Relaxed surfaces of Ca2InOsO6 (P21/c)

Miller indices refer to the conventional cell with roughly a = 5.5 Å, b = 5.8 Å, c = 9.6 Å, beta = 124.5°. A slab's termination, or an adsorbate's site, needn't be the most stable one. Unless it was free, the lattice is the bulk crystal's, which may come from another functional.

A (10-2) slab (24 Ca, 12 In, 72 O and 12 Os atoms), relaxed in r2SCAN with the first 40 atoms held:
120
Lattice="11.1455 0 0 5.3328 9.7869 0 0 0 27.781" pbc="T T F"
In 5.541 3.291 11.997
In 11.114 3.291 11.997
In 8.207 8.184 11.997
In 13.78 8.184 11.997
O 11.166 1.262 12.697
O 3.784 4.308 12.697
O 8.26 6.155 12.697
O 12.023 9.202 12.697
Ca 8.585 1.402 13.041
Ca 2.673 1.974 13.041
Ca 5.678 6.296 13.041
Ca 10.912 6.867 13.041
O 4.978 1.548 13.156
O 9.314 3.63 13.156
O 13.217 6.441 13.156
O 6.407 8.524 13.156
O 12.397 3.787 13.652
O 6.59 4.18 13.652
O 9.49 8.68 13.652
O 14.83 9.074 13.652
Os 0.072 0.043 14.241
Os 5.645 0.043 14.241
Os 2.739 4.936 14.241
Os 8.311 4.936 14.241
O 1.793 0.799 14.829
O 7.132 1.192 14.829
O 10.032 5.693 14.829
O 4.226 6.086 14.829
O 10.216 1.349 15.325
O 3.406 3.432 15.325
O 7.309 6.242 15.325
O 11.645 8.325 15.325
Ca 5.711 3.006 15.44
Ca 10.945 3.577 15.44
Ca 13.95 7.899 15.44
Ca 8.038 8.47 15.44
O 4.599 0.671 15.784
O 8.363 3.718 15.784
O 12.839 5.565 15.784
O 5.456 8.611 15.784
In 5.487 0.167 7.32
In 13.726 5.06 7.32
In 8.326 4.747 7.373
In 5.42 9.641 7.373
O 9.449 1.119 8.254
O 2.843 2.874 8.252
O 6.543 6.012 8.254
O 11.082 7.768 8.252
Ca 5.316 3.659 8.733
Ca 13.555 8.553 8.733
O 3.822 0.259 8.805
Ca 11.372 2.959 8.753
O 7.601 3.229 8.82
O 12.061 5.152 8.805
Ca 8.466 7.852 8.753
O 4.695 8.122 8.82
O 6.857 0.561 9.08
O 1.105 0.859 9.084
O 3.95 5.455 9.08
O 9.344 5.753 9.084
Os 2.798 1.617 9.677
Os 8.331 1.686 9.674
Os 11.037 6.511 9.677
Os 5.425 6.579 9.674
O 4.492 2.393 10.369
O 9.824 2.813 10.353
O 12.731 7.286 10.369
O 6.918 7.706 10.353
O 8.961 0.132 10.769
O 1.723 2.924 10.764
O 6.055 5.026 10.77
O 9.962 7.817 10.764
Ca 5.42 0.274 10.91
Ca 8.413 4.63 10.925
Ca 13.659 5.167 10.91
Ca 5.507 9.524 10.925
O 2.779 0.436 11.287
O 7.288 2.232 11.285
O 11.018 5.33 11.287
O 4.381 7.126 11.285
In 2.816 1.705 16.466
In 8.415 1.659 16.465
In 5.508 6.552 16.465
In 11.055 6.598 16.466
O 12.208 2.773 17.155
O 5.613 4.497 17.158
O 9.302 7.667 17.156
O 13.852 9.39 17.158
Ca 11.133 0.293 17.637
Ca 2.908 4.745 17.645
Ca 8.226 5.187 17.637
Ca 11.147 9.638 17.646
O 6.641 2.095 17.68
O 10.591 4.829 17.682
O 14.88 6.989 17.68
O 7.685 9.723 17.682
O 9.695 2.122 18.11
O 3.834 2.612 18.113
O 6.788 7.016 18.11
O 12.074 7.505 18.113
Os 11.231 3.244 18.814
Os 5.557 3.42 18.812
Os 8.325 8.138 18.814
Os 13.796 8.313 18.812
O 7.195 4.104 19.391
O 12.615 4.36 19.395
O 15.434 8.997 19.391
O 9.708 9.254 19.395
O 11.975 1.763 19.527
O 4.617 4.787 19.527
O 9.069 6.656 19.527
O 12.856 9.68 19.527
Ca 3.085 1.272 19.755
Ca 8.175 2.112 19.757
Ca 11.324 6.165 19.755
Ca 5.269 7.005 19.757
O 5.487 2.173 20.091
O 10.103 3.781 20.098
O 13.726 7.067 20.091
O 7.196 8.675 20.098
